Relaxed crystal structures

Na2HfSe3 (C2/m), relaxed in PBE:
{"group": "C2/m", "cell": {"a": 6.966, "b": 12.087, "c": 7.328, "beta": 108.78}, "sites": [["Hf", "4g", 0, 0.1686, 0], ["Na", "2b", 0, 0.5, 0], ["Na", "2c", 0, 0, 0.5], ["Na", "4h", 0, 0.6575, 0.5], ["Se", "4i", 0.2112, 0, 0.2206], ["Se", "8j", 0.2567, 0.3183, 0.222]]}

Na3VSe4 (I-43m), relaxed in PBE:
{"group": "I-43m", "cell": {"a": 7.395}, "sites": [["Na", "6b", 0, 0.5, 0.5], ["V", "2a", 0, 0, 0], ["Se", "8c", 0.1802, 0.1802, 0.1802]]}

Na3TaSe4 (I-43m), relaxed in PBE:
{"group": "I-43m", "cell": {"a": 7.532}, "sites": [["Na", "6b", 0, 0.5, 0.5], ["Ta", "2a", 0, 0, 0], ["Se", "8c", 0.1858, 0.1858, 0.1858]]}

NaScSe2 (Fd-3m), relaxed in PBE:
{"group": "Fd-3m", "origin": 2, "cell": {"a": 11.399}, "sites": [["Na", "16c", 0, 0, 0], ["Sc", "16d", 0.5, 0.5, 0.5], ["Se", "32e", 0.2594, 0.2594, 0.2594]]}

NaSmSe2 (Fd-3m), relaxed in PBE:
{"group": "Fd-3m", "origin": 2, "cell": {"a": 12.004}, "sites": [["Na", "16c", 0, 0, 0], ["Sm", "16d", 0.5, 0.5, 0.5], ["Se", "32e", 0.2551, 0.2551, 0.2551]]}

NaErSe2 (Fd-3m), relaxed in PBE:
{"group": "Fd-3m", "origin": 2, "cell": {"a": 11.751}, "sites": [["Na", "16c", 0, 0, 0], ["Er", "16d", 0.5, 0.5, 0.5], ["Se", "32e", 0.2567, 0.2567, 0.2567]]}

NaLaSe2 (Fd-3m), relaxed in PBE:
{"group": "Fd-3m", "origin": 2, "cell": {"a": 12.308}, "sites": [["Na", "16c", 0, 0, 0], ["La", "16d", 0.5, 0.5, 0.5], ["Se", "32e", 0.2545, 0.2545, 0.2545]]}

NaYSe2 (Fd-3m), relaxed in PBE:
{"group": "Fd-3m", "origin": 2, "cell": {"a": 11.826}, "sites": [["Na", "16c", 0, 0, 0], ["Y", "16d", 0.5, 0.5, 0.5], ["Se", "32e", 0.2562, 0.2562, 0.2562]]}
